Relaxed structures from a DFT study of Ge on Sn's site in free-standing monolayer SnO

They can include metastable forms and reference structures, such as a clean host or a free molecule. Learned potentials proposed many of the starting structures, and made any amorphous part.

A slab (GeO50Sn49, charge +2), relaxed in r2SCAN+rVV10:
100
Lattice="18.7767 0 0 0 18.7767 0 0 0 18" pbc="T T F"
Sn 2.216 2.119 7.381
Sn 16.46 16.712 7.362
Sn 16.777 1.902 7.922
Sn 16.737 12.924 7.927
Sn 2.143 16.838 7.915
O 0.407 1.238 7.956
Sn 5.675 1.653 8.034
Sn 5.433 5.632 8.021
Sn 13.163 13.076 7.985
Sn 1.788 13.174 7.994
Sn 9.235 5.572 8.114
Sn 17.105 5.656 8.125
Sn 1.891 5.809 8.1
Sn 13.213 9.127 8.066
Sn 9.37 9.309 8.054
Sn 5.531 9.571 8.084
Sn 9.533 13.159 8.115
Sn 13.039 17.185 8.084
Sn 9.355 1.967 8.249
Sn 13.178 5.503 8.188
Sn 16.941 9.317 8.188
Sn 1.844 9.558 8.187
Sn 5.725 13.257 8.156
Sn 13.035 2.007 8.307
Sn 5.857 16.814 8.272
Sn 9.446 16.93 8.25
O 18.31 17.12 8.326
O 16.642 15.035 8.638
O 3.548 1.425 8.896
O 1.867 3.614 8.875
O 15.17 17.325 8.929
O 17.329 3.588 9.001
O 13.169 11.091 9.044
O 1.618 15.138 9.003
Ge 0.015 18.682 9.036
O 5.371 3.547 9.077
O 5.458 7.612 9.105
O 18.54 13.219 9.144
O 3.667 13.337 9.143
O 13.257 15.235 9.061
O 7.193 5.591 9.232
O 11.187 5.584 9.176
O 11.303 9.156 9.189
O 7.436 9.458 9.201
O 9.529 11.2 9.216
O 3.832 16.818 9.235
O 7.454 1.895 9.345
O 15.054 1.954 9.294
O 15.299 5.466 9.27
O 9.215 7.427 9.282
O 1.914 7.648 9.306
O 15.036 9.208 9.336
O 16.791 11.205 9.317
O 1.79 11.474 9.345
O 7.676 13.146 9.271
O 11.472 13.127 9.305
O 14.931 13.098 9.274
O 9.393 0.083 9.382
O 3.654 5.605 9.382
O 13.235 7.266 9.405
O 17.06 7.48 9.391
O 0.022 9.497 9.423
O 3.708 9.609 9.383
O 5.621 11.459 9.351
O 9.572 14.983 9.368
O 11.282 16.998 9.426
O 5.718 18.684 9.405
O 13.08 0.156 9.462
O 11.184 2.054 9.506
O 9.207 3.864 9.482
O 0.188 5.635 9.497
O 7.658 16.838 9.534
O 13.18 3.838 9.626
O 5.739 14.975 9.566
O 1.547 18.087 9.648
O 17.313 0.618 9.653
Sn 18.494 15.222 9.973
Sn 15.051 15.088 10.176
Sn 3.626 3.6 10.262
Sn 0.199 3.67 10.286
Sn 15.156 0.066 10.442
Sn 11.209 7.397 10.436
Sn 7.328 7.53 10.37
Sn 11.377 11.133 10.358
Sn 14.915 11.167 10.428
Sn 7.588 11.275 10.431
Sn 3.667 18.707 10.414
Sn 15.121 3.743 10.546
Sn 7.256 3.767 10.461
Sn 15.116 7.376 10.528
Sn 3.761 7.631 10.477
Sn 18.677 11.424 10.493
Sn 3.717 11.48 10.485
Sn 3.757 15.015 10.477
Sn 11.46 15.035 10.458
Sn 7.549 0.042 10.609
Sn 11.229 0.084 10.638
Sn 11.126 3.903 10.633
Sn 0.098 7.604 10.6
Sn 7.717 14.922 10.621

A slab (GeO50Sn49, charge +2), relaxed in r2SCAN+rVV10:
100
Lattice="18.7767 0 0 0 18.7767 0 0 0 18" pbc="T T F"
Sn 2.224 2.11 7.375
Sn 16.464 16.713 7.361
Sn 16.779 1.896 7.916
Sn 16.742 12.924 7.923
Sn 2.151 16.838 7.915
O 0.413 1.237 7.957
Sn 5.684 1.649 8.034
Sn 5.439 5.631 8.015
Sn 9.375 9.309 8.049
Sn 13.168 13.074 7.984
Sn 1.792 13.174 7.991
Sn 9.241 5.572 8.11
Sn 17.11 5.651 8.117
Sn 1.896 5.805 8.091
Sn 13.221 9.126 8.061
Sn 5.533 9.57 8.08
Sn 9.537 13.155 8.117
Sn 13.04 17.18 8.085
Sn 9.36 1.964 8.25
Sn 13.184 5.501 8.182
Sn 16.95 9.314 8.184
Sn 1.846 9.555 8.183
Sn 5.729 13.254 8.157
Sn 13.036 2.003 8.304
Sn 5.864 16.811 8.275
Sn 9.45 16.924 8.255
O 18.316 17.118 8.324
O 16.645 15.035 8.636
O 3.556 1.421 8.893
O 1.876 3.611 8.864
O 15.171 17.323 8.928
O 17.332 3.584 8.993
O 13.177 11.087 9.043
O 1.625 15.138 9.002
Ge 0.02 18.68 9.035
O 5.379 3.545 9.073
O 5.462 7.611 9.099
O 18.546 13.221 9.139
O 3.67 13.333 9.143
O 13.261 15.23 9.061
O 7.199 5.591 9.227
O 11.193 5.585 9.171
O 11.31 9.154 9.181
O 7.44 9.457 9.195
O 9.534 11.196 9.217
O 3.839 16.818 9.236
O 7.461 1.894 9.348
O 15.056 1.95 9.288
O 15.303 5.461 9.262
O 9.22 7.428 9.277
O 1.917 7.642 9.301
O 15.046 9.206 9.332
O 16.799 11.204 9.31
O 1.792 11.471 9.339
O 7.679 13.141 9.272
O 11.477 13.122 9.305
O 14.937 13.096 9.271
O 9.398 0.078 9.383
O 3.66 5.603 9.374
O 13.242 7.265 9.398
O 17.066 7.473 9.384
O 0.027 9.493 9.424
O 3.709 9.605 9.379
O 5.623 11.455 9.351
O 9.576 14.976 9.373
O 11.286 16.992 9.431
O 5.726 18.683 9.408
O 13.082 0.153 9.461
O 11.186 2.053 9.507
O 9.212 3.865 9.479
O 0.193 5.628 9.488
O 7.663 16.833 9.54
O 17.316 0.614 9.649
O 13.183 3.836 9.622
O 5.742 14.972 9.567
O 1.553 18.087 9.647
Sn 18.499 15.222 9.969
Sn 15.057 15.085 10.174
Sn 3.632 3.599 10.255
Sn 0.206 3.662 10.274
Sn 15.159 0.064 10.44
Sn 11.216 7.397 10.43
Sn 7.332 7.53 10.364
Sn 11.384 11.128 10.355
Sn 14.924 11.164 10.424
Sn 7.59 11.269 10.43
Sn 3.674 18.706 10.414
Sn 15.125 3.74 10.539
Sn 7.262 3.769 10.458
Sn 15.124 7.373 10.521
Sn 3.765 7.627 10.471
Sn 18.682 11.423 10.489
Sn 3.718 11.476 10.483
Sn 3.758 15.013 10.477
Sn 11.466 15.029 10.461
Sn 7.555 0.04 10.612
Sn 11.233 0.081 10.639
Sn 11.131 3.904 10.63
Sn 0.103 7.596 10.595
Sn 7.72 14.916 10.625

A slab (GeO50Sn49, charge +2), relaxed in r2SCAN+rVV10:
100
Lattice="18.7767 0 0 0 18.7767 0 0 0 18" pbc="T T F"
Sn 1.963 1.883 7.483
Sn 16.814 1.885 7.483
Sn 1.744 5.792 7.813
Sn 17.036 5.793 7.813
Sn 2.032 13.22 7.798
Sn 16.747 13.218 7.797
Sn 5.385 5.559 7.888
Sn 9.388 5.56 7.935
Sn 13.392 5.561 7.889
Sn 9.387 9.182 7.906
Sn 5.573 9.344 7.881
Sn 13.204 9.342 7.881
Sn 1.837 9.604 7.902
Sn 16.945 9.604 7.901
Sn 2.32 16.88 7.88
Sn 16.457 16.878 7.877
Sn 5.624 1.859 7.976
Sn 13.154 1.863 7.975
Sn 9.391 2.088 8.014
Sn 5.858 13.16 7.999
Sn 12.92 13.156 7.996
Sn 9.388 13.112 8.089
O -0.002 16.799 8.212
Sn 5.878 17.018 8.177
Sn 9.389 17.026 8.196
Sn 12.9 17.017 8.174
O -0.001 1.169 8.352
O 1.627 3.59 8.651
O 17.152 3.592 8.651
O 0.001 13.367 8.817
O 7.291 5.548 8.934
O 11.485 5.55 8.933
O 3.429 1.596 8.965
O 15.348 1.599 8.965
O 5.39 7.424 9.043
O 13.387 7.425 9.046
O 1.754 7.669 8.971
O 17.028 7.67 8.972
O 7.453 9.157 9.026
O 11.322 9.156 9.024
O 3.937 13.193 9.033
O 14.841 13.189 9.03
O 2.08 15.098 8.972
O 16.696 15.097 8.97
O 7.489 2.124 9.112
O 11.291 2.126 9.115
O 5.293 3.667 9.135
O 13.485 3.671 9.135
O 3.419 5.582 9.123
O 15.361 5.585 9.123
O 3.685 9.491 9.091
O 15.095 9.49 9.087
O 9.388 11.033 9.073
O 5.734 11.207 9.074
O 13.043 11.203 9.074
O 1.91 11.499 9.102
O 16.87 11.498 9.102
Ge -0.001 18.357 9.143
O 9.391 0.271 9.214
O 0.002 5.672 9.207
O 9.387 7.294 9.204
O 0.003 9.662 9.166
O 5.833 15.057 9.226
O 9.39 15.066 9.243
O 12.945 15.054 9.221
O 5.718 0.195 9.342
O 13.06 0.195 9.336
O 3.996 16.984 9.299
O 14.78 16.982 9.298
O 9.389 3.951 9.383
O 7.626 13.064 9.369
O 11.152 13.062 9.368
O 7.614 17.064 9.497
O 11.167 17.062 9.495
O 1.657 18.146 9.648
O 17.117 18.147 9.647
Sn -0.001 15.174 9.924
Sn 0.001 3.728 10.034
Sn 3.442 3.65 10.153
Sn 15.336 3.652 10.153
Sn 7.384 7.368 10.223
Sn 11.391 7.369 10.223
Sn 3.598 7.561 10.24
Sn 15.182 7.562 10.239
Sn 0.002 11.57 10.226
Sn 7.394 3.881 10.334
Sn 11.384 3.883 10.334
Sn 0.002 7.719 10.273
Sn 7.545 11.059 10.309
Sn 11.231 11.057 10.308
Sn 3.826 11.341 10.255
Sn 14.953 11.339 10.254
Sn 3.9 14.984 10.323
Sn 14.876 14.982 10.32
Sn 3.749 0.04 10.453
Sn 15.028 0.039 10.451
Sn 7.576 0.269 10.484
Sn 11.206 0.267 10.483
Sn 7.602 15.002 10.517
Sn 11.178 15.001 10.515

A slab (GeO50Sn49), relaxed in r2SCAN+rVV10:
100
Lattice="18.7767 0 0 0 18.7767 0 0 0 18" pbc="T T F"
Sn 1.781 2.018 7.788
Sn 16.998 2.023 7.789
Sn 5.728 5.576 7.838
Sn 13.044 5.574 7.838
Sn 1.976 5.783 7.822
Sn 16.808 5.782 7.822
Sn 1.98 9.348 7.849
Sn 16.797 9.341 7.848
Sn 5.824 9.417 7.825
Sn 9.387 9.444 7.841
Sn 12.951 9.408 7.824
Sn 1.889 12.963 7.83
Sn 16.879 12.962 7.83
Sn 5.626 13.227 7.835
Sn 13.152 13.224 7.835
Sn 9.392 13.38 7.848
Sn 1.746 16.819 7.769
Sn 17.023 16.823 7.769
Sn 9.386 1.728 7.876
Sn 5.492 1.78 7.868
Sn 13.281 1.789 7.869
Sn 9.383 5.438 7.865
Sn 5.47 16.96 7.863
Sn 9.391 16.971 7.886
Sn 13.308 16.967 7.864
O 1.578 0.033 8.795
O 17.195 0.038 8.796
O 0.005 5.817 8.857
O 9.384 7.41 8.87
O 5.855 7.51 8.941
O 12.918 7.502 8.945
O 0 9.328 8.897
O 14.813 9.368 8.948
O 9.39 11.479 8.912
O 1.793 14.862 8.91
O 16.973 14.864 8.906
O 7.4 16.966 8.942
O 11.381 16.971 8.946
O 7.416 1.728 8.959
O 11.355 1.734 8.957
O 3.559 1.863 9.043
O 15.217 1.873 9.041
O 0.002 2.165 8.987
O 5.576 3.645 8.995
O 13.196 3.649 9.002
O 1.93 3.967 8.978
O 16.854 3.971 8.983
O 3.909 5.716 9.016
O 14.869 5.714 9.007
O 3.963 9.379 8.951
O 5.771 11.331 8.967
O 13.006 11.321 8.963
O 18.771 12.903 8.972
O 3.766 13.083 9.025
O 15.006 13.079 9.031
O 7.49 13.358 9.001
O 11.294 13.354 9.004
O 5.481 15.12 9.034
O 13.297 15.121 9.028
O 3.496 16.917 8.999
O 15.276 16.925 9.004
O 9.383 3.524 9.093
O 7.55 5.458 9.085
O 11.216 5.456 9.083
O 2.006 7.574 9.129
O 16.776 7.569 9.131
O 11.117 9.447 9.135
O 7.657 9.452 9.135
O 1.963 11.125 9.104
O 16.807 11.12 9.1
O 18.772 16.805 9.131
O 9.393 15.206 9.159
O 5.421 18.743 9.155
O 9.388 18.729 9.178
O 13.355 18.754 9.154
Ge -0.002 18.679 9.926
Sn 0.004 3.952 10.131
Sn 3.476 0.003 10.182
Sn 15.298 0.012 10.183
Sn 7.466 3.583 10.203
Sn 11.302 3.585 10.204
Sn 3.732 3.801 10.18
Sn 15.047 3.806 10.18
Sn 0.003 7.548 10.173
Sn 3.946 7.549 10.183
Sn 7.616 7.459 10.178
Sn 11.154 7.456 10.178
Sn 14.832 7.542 10.182
Sn 18.773 11.112 10.192
Sn 3.883 11.22 10.184
Sn 14.891 11.211 10.183
Sn 7.583 11.408 10.174
Sn 11.197 11.404 10.173
Sn 18.771 14.845 10.16
Sn 3.622 14.997 10.163
Sn 15.15 14.998 10.164
Sn 7.429 15.159 10.208
Sn 11.353 15.159 10.208
Sn 7.407 18.739 10.231
Sn 11.369 18.745 10.231

A slab (GeO50Sn49), relaxed in r2SCAN+rVV10:
100
Lattice="18.7767 0 0 0 18.7767 0 0 0 18" pbc="T T F"
Sn 5.47 1.784 7.848
Sn 1.771 1.978 7.782
Sn 17.035 2.004 7.791
Sn 5.664 5.579 7.836
Sn 13.095 5.553 7.844
Sn 1.946 5.812 7.842
Sn 16.877 5.799 7.845
Sn 5.82 9.419 7.835
Sn 9.392 9.389 7.846
Sn 12.959 9.362 7.839
Sn 1.898 12.983 7.847
Sn 5.685 13.224 7.838
Sn 13.112 13.21 7.846
Sn 1.742 16.771 7.787
Sn 17.005 16.801 7.793
Sn 9.372 1.771 7.864
Sn 13.296 1.829 7.865
Sn 9.362 5.424 7.855
Sn 1.978 9.411 7.873
Sn 16.796 9.376 7.876
Sn 16.828 12.976 7.854
Sn 9.42 13.356 7.853
Sn 5.485 16.951 7.852
Sn 9.405 17.015 7.863
Sn 13.305 17.001 7.862
O 17.186 0.017 8.796
O 1.595 18.761 8.787
O 7.388 1.757 8.937
O 11.354 1.788 8.93
O 1.878 3.935 8.938
O 0.033 5.853 8.942
O 9.371 7.359 8.896
O 5.804 7.504 8.949
O -0.002 9.394 8.923
O 9.411 11.421 8.893
O 18.744 12.93 8.95
O 7.422 16.995 8.925
O 11.384 17.03 8.945
O 3.535 1.845 9.023
O 15.258 1.894 9.015
O 5.519 3.647 8.987
O 13.238 3.662 9.045
O 16.954 3.948 8.972
O 11.228 5.432 9.034
O 3.844 5.715 9.045
O 14.955 5.692 9.008
O 12.961 7.447 8.976
O 3.966 9.426 8.972
O 14.81 9.357 8.979
O 5.819 11.332 8.974
O 12.973 11.281 8.951
O 3.825 13.089 9.003
O 7.552 13.346 9.029
O 1.823 14.833 8.974
O 16.901 14.851 8.956
O 5.543 15.117 9.034
O 13.254 15.141 9.002
O 3.524 16.883 9.003
O 15.242 16.938 9.033
O 13.36 0.036 9.146
O 0.022 2.039 9.087
O 9.355 3.546 9.113
O 7.497 5.45 9.051
O 2.002 7.635 9.132
O 16.806 7.6 9.147
O 7.656 9.408 9.137
O 11.125 9.372 9.141
O 1.97 11.183 9.15
O 16.771 11.151 9.138
O 14.93 13.075 9.058
O 11.279 13.334 9.059
O 9.42 15.237 9.109
O 18.76 16.746 9.096
O 5.416 18.746 9.129
O 9.386 0.005 9.162
Ge 0.004 18.771 9.921
Sn 11.367 0.022 10.218
Sn 15.299 0.029 10.182
Sn 7.424 3.595 10.193
Sn 11.301 3.603 10.202
Sn 3.687 3.782 10.17
Sn 15.112 3.799 10.181
Sn 0.032 3.926 10.165
Sn 7.586 7.429 10.178
Sn 11.163 7.4 10.182
Sn 14.867 7.525 10.201
Sn 0.017 7.61 10.209
Sn 3.923 7.575 10.198
Sn 14.851 11.208 10.204
Sn 18.76 11.173 10.213
Sn 3.913 11.256 10.198
Sn 7.617 11.379 10.178
Sn 11.191 11.352 10.181
Sn 18.75 14.855 10.175
Sn 3.672 14.982 10.175
Sn 15.088 15.004 10.184
Sn 7.475 15.178 10.195
Sn 11.345 15.19 10.2
Sn 3.48 18.752 10.169
Sn 7.402 18.764 10.21

A slab (GeO50Sn49, charge +1, net moment 1 μB), relaxed in r2SCAN+rVV10:
100
Lattice="18.7767 0 0 0 18.7767 0 0 0 18" pbc="T T F"
Sn 1.79 2.11 7.664
Sn 16.96 2.058 7.668
Sn 1.846 16.686 7.668
Sn 16.997 16.661 7.665
Sn 13.257 1.775 7.84
Sn 5.533 1.858 7.834
Sn 13.223 16.94 7.838
Sn 5.525 16.988 7.834
Sn 9.404 1.774 7.893
Sn 9.438 5.423 7.857
Sn 5.663 5.565 7.854
Sn 13.151 5.566 7.867
Sn 1.849 5.845 7.91
Sn 16.847 5.841 7.922
Sn 5.784 9.341 7.878
Sn 9.405 9.375 7.85
Sn 13.005 9.422 7.88
Sn 1.935 12.919 7.916
Sn 16.905 12.953 7.91
Sn 5.657 13.176 7.861
Sn 13.097 13.235 7.856
Sn 9.352 13.341 7.858
Sn 9.351 17.021 7.891
Sn 1.963 9.371 7.98
Sn 16.789 9.421 7.982
O 1.623 0.014 8.51
O 17.195 18.736 8.515
O 15.259 1.807 8.936
O 3.511 1.911 8.915
O 16.946 3.879 8.931
O 9.434 7.35 8.911
O 9.375 11.399 8.901
O 1.857 14.864 8.938
O 3.543 16.935 8.947
O 15.261 16.878 8.896
O 11.381 1.745 8.973
O 7.424 1.805 8.956
O 18.764 1.912 9.004
O 13.275 3.61 9.01
O 1.759 3.919 8.951
O 7.554 5.436 9.013
O 3.768 5.672 9.029
O 5.79 7.42 9.024
O 13.02 7.479 8.978
O 18.76 9.401 9.038
O 5.786 11.265 8.987
O 12.982 11.365 9.001
O 14.981 13.138 9.033
O 11.218 13.35 9.034
O 17.011 14.869 8.971
O 5.527 15.133 8.989
O 0.05 16.837 8.997
O 7.382 17.036 8.986
O 11.323 16.999 8.954
O 5.413 0.053 9.111
O 9.431 3.555 9.139
O 5.532 3.673 9.051
O 11.313 5.438 9.061
O 14.974 5.666 9.119
O 18.722 5.848 9.092
O 3.957 9.34 9.072
O 7.647 9.347 9.133
O 11.162 9.403 9.145
O 14.807 9.441 9.1
O 0.043 12.932 9.068
O 3.829 13.076 9.098
O 7.492 13.307 9.071
O 13.219 15.138 9.058
O 9.335 15.229 9.12
O 13.352 18.729 9.14
O 9.372 0.012 9.21
O 16.762 7.64 9.23
O 2.001 11.14 9.246
O 1.942 7.602 9.257
O 16.802 11.202 9.253
Ge 0.02 18.763 9.414
Sn 3.489 0.037 10.073
Sn 15.288 18.729 10.08
Sn 7.398 0.035 10.248
Sn 7.482 3.631 10.217
Sn 11.356 3.598 10.223
Sn 15.103 3.725 10.179
Sn 3.656 3.779 10.165
Sn 18.742 3.877 10.188
Sn 7.626 7.387 10.193
Sn 11.213 7.42 10.196
Sn 7.594 11.327 10.195
Sn 11.165 11.378 10.193
Sn 0.046 14.888 10.187
Sn 3.704 15.016 10.173
Sn 15.104 15.021 10.168
Sn 7.426 15.165 10.219
Sn 11.276 15.168 10.219
Sn 3.91 7.498 10.272
Sn 14.842 7.557 10.285
Sn 18.743 7.623 10.336
Sn 0.012 11.172 10.333
Sn 3.942 11.206 10.279
Sn 14.846 11.299 10.274
Sn 11.351 18.758 10.251

A slab (GeO50Sn49, charge +1, net moment 1 μB), relaxed in HSE06:
100
Lattice="18.8887 0 0 0 18.8887 0 0 0 18" pbc="T T F"
Sn 1.788 2.127 7.679
Sn 17.05 2.054 7.684
Sn 1.868 16.804 7.686
Sn 17.113 16.756 7.679
Sn 13.339 1.771 7.844
Sn 5.576 1.889 7.839
Sn 13.297 17.015 7.842
Sn 5.553 17.101 7.84
Sn 9.477 1.786 7.891
Sn 9.517 5.463 7.87
Sn 5.709 5.591 7.866
Sn 13.233 5.614 7.882
Sn 1.845 5.867 7.92
Sn 16.927 5.871 7.934
Sn 5.82 9.376 7.895
Sn 9.46 9.434 7.872
Sn 13.081 9.5 7.897
Sn 1.965 12.999 7.931
Sn 17.028 13.037 7.921
Sn 5.68 13.242 7.879
Sn 13.171 13.315 7.868
Sn 9.383 13.414 7.871
Sn 9.393 17.111 7.89
Sn 1.976 9.408 7.986
Sn 16.893 9.489 7.987
O 1.623 0.029 8.517
O 17.308 18.836 8.518
O 7.487 1.827 8.942
O 15.342 1.79 8.943
O 3.528 1.94 8.905
O 17.022 3.896 8.934
O 9.505 7.393 8.921
O 9.414 11.473 8.915
O 1.889 14.961 8.939
O 15.361 16.96 8.89
O 11.378 17.08 8.939
O 11.462 1.738 8.973
O 18.859 1.918 9.008
O 13.362 3.622 8.988
O 1.749 3.947 8.967
O 7.624 5.457 9.008
O 3.788 5.695 9.013
O 5.836 7.44 9.037
O 13.099 7.548 8.979
O 18.875 9.451 9.036
O 5.814 11.31 8.989
O 13.053 11.455 9.019
O 15.082 13.22 9.018
O 11.265 13.439 9.023
O 17.137 14.95 8.983
O 5.548 15.232 8.975
O 0.066 16.945 9.002
O 3.57 17.064 8.956
O 7.413 17.148 8.986
O 5.451 0.083 9.104
O 9.518 3.571 9.13
O 5.576 3.697 9.064
O 11.401 5.476 9.076
O 15.05 5.706 9.138
O 18.806 5.88 9.09
O 3.984 9.364 9.074
O 7.694 9.39 9.143
O 14.896 9.525 9.098
O 0.074 13.008 9.076
O 3.86 13.148 9.124
O 7.51 13.383 9.083
O 13.297 15.219 9.07
O 9.363 15.319 9.118
O 13.428 18.807 9.128
O 9.43 0.007 9.187
O 16.847 7.697 9.218
O 11.224 9.476 9.153
O 2.03 11.188 9.232
O 1.944 7.628 9.255
O 16.919 11.279 9.252
Ge 0.019 18.877 9.4
Sn 3.533 0.061 10.067
Sn 15.356 18.817 10.073
Sn 7.453 0.047 10.225
Sn 11.439 3.613 10.209
Sn 7.551 3.651 10.203
Sn 15.179 3.743 10.17
Sn 3.678 3.806 10.154
Sn 18.832 3.899 10.182
Sn 7.681 7.421 10.189
Sn 11.291 7.478 10.193
Sn 7.625 11.384 10.194
Sn 11.223 11.458 10.19
Sn 0.068 14.979 10.182
Sn 3.734 15.112 10.168
Sn 15.201 15.101 10.156
Sn 7.453 15.259 10.207
Sn 11.325 15.252 10.205
Sn 11.412 18.85 10.228
Sn 3.926 7.52 10.261
Sn 14.931 7.622 10.276
Sn 18.843 7.664 10.321
Sn 0.028 11.234 10.32
Sn 3.963 11.25 10.272
Sn 14.949 11.381 10.264

A slab (GeO50Sn49), relaxed in HSE06:
100
Lattice="18.8887 0 0 0 18.8887 0 0 0 18" pbc="T T F"
Sn 1.793 2.032 7.808
Sn 17.1 2.034 7.808
Sn 5.784 5.614 7.848
Sn 13.104 5.61 7.847
Sn 2.006 5.824 7.817
Sn 16.887 5.822 7.817
Sn 1.999 9.393 7.839
Sn 16.888 9.391 7.839
Sn 5.88 9.477 7.83
Sn 13.01 9.473 7.829
Sn 1.907 13.031 7.822
Sn 16.978 13.032 7.822
Sn 5.658 13.311 7.842
Sn 13.233 13.311 7.842
Sn 1.757 16.929 7.779
Sn 17.131 16.931 7.778
Sn 9.442 1.731 7.887
Sn 5.516 1.788 7.887
Sn 13.372 1.79 7.886
Sn 9.443 5.464 7.886
Sn 9.445 9.515 7.856
Sn 9.447 13.477 7.86
Sn 5.492 17.066 7.878
Sn 9.445 17.071 7.897
Sn 13.397 17.07 7.877
O 1.563 0.037 8.812
O 17.328 0.039 8.811
O 0.002 5.861 8.818
O 0.002 2.259 8.948
O 9.444 7.454 8.868
O 5.924 7.564 8.935
O 12.964 7.559 8.935
O -0.001 9.373 8.872
O 4.004 9.43 8.927
O 14.884 9.425 8.928
O 9.447 11.58 8.917
O 18.886 12.958 8.945
O 1.798 14.938 8.891
O 17.088 14.94 8.89
O 7.435 17.067 8.941
O 11.455 17.071 8.941
O 7.453 1.728 8.958
O 11.432 1.729 8.955
O 5.608 3.662 8.993
O 13.279 3.661 8.996
O 1.97 4.022 8.978
O 16.924 4.023 8.98
O 3.963 5.77 9.007
O 14.927 5.767 9.003
O 5.814 11.403 8.963
O 13.076 11.4 8.959
O 3.786 13.152 9.02
O 15.101 13.153 9.023
O 7.525 13.458 8.996
O 11.369 13.458 8.997
O 5.493 15.217 9.033
O 13.397 15.221 9.029
O 3.498 17.023 9.005
O 15.391 17.029 9.004
O 3.572 1.873 9.068
O 15.319 1.875 9.065
O 9.442 3.523 9.101
O 7.606 5.478 9.098
O 11.279 5.476 9.096
O 2.028 7.619 9.117
O 16.862 7.616 9.117
O 7.721 9.526 9.145
O 11.17 9.523 9.145
O 1.982 11.175 9.082
O 16.902 11.173 9.08
O 0 16.893 9.146
O 9.447 15.307 9.171
O 5.442 18.85 9.167
O 9.443 18.835 9.175
O 13.446 18.855 9.167
Ge 0 18.726 9.939
Sn 0.002 4.013 10.101
Sn 0.001 7.59 10.137
Sn -0.002 14.902 10.137
Sn 3.632 15.08 10.147
Sn 15.256 15.083 10.147
Sn 3.497 0.005 10.188
Sn 15.393 0.009 10.187
Sn 7.512 3.594 10.196
Sn 11.374 3.594 10.196
Sn 3.762 3.841 10.172
Sn 15.128 3.841 10.171
Sn 7.674 7.513 10.171
Sn 11.214 7.511 10.171
Sn 3.981 7.602 10.161
Sn 14.908 7.597 10.16
Sn 18.887 11.162 10.157
Sn 3.906 11.277 10.16
Sn 14.981 11.275 10.159
Sn 7.629 11.491 10.165
Sn 11.264 11.489 10.164
Sn 7.467 15.256 10.198
Sn 11.426 15.257 10.198
Sn 7.449 18.848 10.222
Sn 11.439 18.851 10.221

A slab (GeO50Sn49, charge -1, net moment 1 μB), relaxed in r2SCAN+rVV10:
100
Lattice="18.7767 0 0 0 18.7767 0 0 0 18" pbc="T T F"
Sn 1.645 1.888 7.637
Sn 1.798 5.621 7.825
Sn 5.766 9.275 7.83
Sn 2.075 9.429 7.784
Sn 16.882 9.476 7.811
Sn 16.862 13.029 7.785
Sn 2.104 13.076 7.768
Sn 16.913 16.751 7.84
Sn 1.792 16.954 7.776
Sn 5.499 1.836 7.935
Sn 13.431 1.846 7.941
Sn 5.565 5.402 7.869
Sn 9.451 5.428 7.89
Sn 13.225 5.66 7.906
Sn 16.904 5.818 7.894
Sn 9.294 9.284 7.886
Sn 12.954 9.419 7.876
Sn 12.978 13.121 7.879
Sn 5.731 13.268 7.856
Sn 9.293 13.303 7.917
Sn 13.263 16.89 7.937
Sn 5.521 17.147 7.926
Sn 9.448 17.062 7.931
Sn 9.511 1.853 7.952
Sn 17.125 1.917 7.994
O 0.123 9.496 8.821
O 5.831 11.258 8.836
O 0.132 13.022 8.77
O 0.011 16.486 8.782
O 2.014 7.604 8.942
O 14.896 9.496 8.892
O 9.234 11.303 8.912
O 14.893 12.997 8.904
O 2.067 14.914 8.867
O 1.411 0.118 8.951
O 3.527 1.853 8.964
O 7.529 1.855 9.003
O 11.495 1.861 9.047
O 1.583 3.699 8.979
O 13.358 3.775 9.047
O 16.967 3.974 9.021
O 7.507 5.379 8.959
O 3.629 5.494 9.02
O 0.009 5.913 8.988
O 5.654 7.283 8.967
O 9.357 7.296 9.002
O 3.985 9.357 9.02
O 2.119 11.249 9.036
O 16.856 14.755 9.045
O 5.578 15.275 9.005
O 7.492 17.126 8.989
O 17.093 18.592 8.995
O 11.361 5.537 9.063
O 15.048 5.824 9.113
O 13.047 7.591 9.064
O 16.888 7.752 9.106
O 11.046 9.348 9.124
O 12.896 11.255 9.091
O 16.902 11.257 9.088
O 3.985 13.135 9.078
O 11.095 13.216 9.12
O 13.116 14.963 9.065
O 9.358 15.23 9.108
O 15.113 16.761 9.143
O 11.377 16.972 9.08
O 3.545 17.103 9.063
O 13.367 18.74 9.121
O 9.511 0.076 9.209
O 5.513 3.627 9.185
O 9.507 3.642 9.2
O 7.518 9.223 9.167
O 7.472 13.344 9.171
O 5.506 0.105 9.289
O 15.206 1.866 9.254
O 18.238 1.882 9.881
Sn 0.092 14.843 10.045
Sn 0.092 7.705 10.134
Sn 0.124 11.279 10.089
Sn 3.45 0.115 10.243
Ge 18.66 0.089 10.199
Sn 7.497 3.637 10.25
Sn 3.516 3.653 10.197
Sn 7.495 7.274 10.185
Sn 3.801 7.435 10.151
Sn 11.202 7.43 10.228
Sn 14.981 7.681 10.211
Sn 3.976 11.243 10.164
Sn 7.496 11.274 10.186
Sn 11.06 11.278 10.227
Sn 14.927 11.255 10.163
Sn 15.029 14.858 10.207
Sn 3.742 15.098 10.169
Sn 7.452 15.261 10.229
Sn 11.457 0.038 10.278
Sn 7.503 0.094 10.284
Sn 11.452 3.695 10.252
Sn 15.163 3.819 10.27
Sn 11.255 15.103 10.259
Sn 15.245 18.708 10.29
Sn 18.7 3.898 10.363
